Relaxed structures: Cs3Ag3P2

In Cs3Ag3P2, every Ag atom was replaced by In or Hg. Each began in the structure of Cs3Ag3P2, and the atoms and the lattice relaxed within its symmetry.

Cs3In3P2 (R-3m), unstable to distortion according to a learned potential, relaxed in PBEsol (VASP):
{"group": "R-3m", "cell": {"a": 6.007, "c": 24.526}, "sites": [["Cs", "3a", 0, 0, 0], ["Cs", "6c", 0, 0, 0.4019], ["In", "9d", 0, 0.5, 0.5], ["P", "6c", 0, 0, 0.2577]]}

Cs3Hg3P2 (R-3m), unstable to distortion according to a learned potential, relaxed in PBEsol (VASP):
{"group": "R-3m", "cell": {"a": 6.326, "c": 21.88}, "sites": [["Cs", "3a", 0, 0, 0], ["Cs", "6c", 0, 0, 0.4065], ["Hg", "9d", 0, 0.5, 0.5], ["P", "6c", 0, 0, 0.2479]]}

Cs3In3P2 (R-3m), held on the lattice of Cs3Ag3P2, relaxed in r2SCAN (VASP):
{"group": "R-3m", "cell": {"a": 6.406, "c": 21.552}, "sites": [["Cs", "3a", 0, 0, 0], ["Cs", "6c", 0, 0, 0.4079], ["In", "9d", 0, 0.5, 0.5], ["P", "6c", 0, 0, 0.2609]]}

Cs3In3P2 (R-3m), held on the lattice of Cs3Ag3P2, relaxed in PBEsol (VASP):
{"group": "R-3m", "cell": {"a": 6.277, "c": 21.308}, "sites": [["Cs", "3a", 0, 0, 0], ["Cs", "6c", 0, 0, 0.4082], ["In", "9d", 0, 0.5, 0.5], ["P", "6c", 0, 0, 0.2624]]}
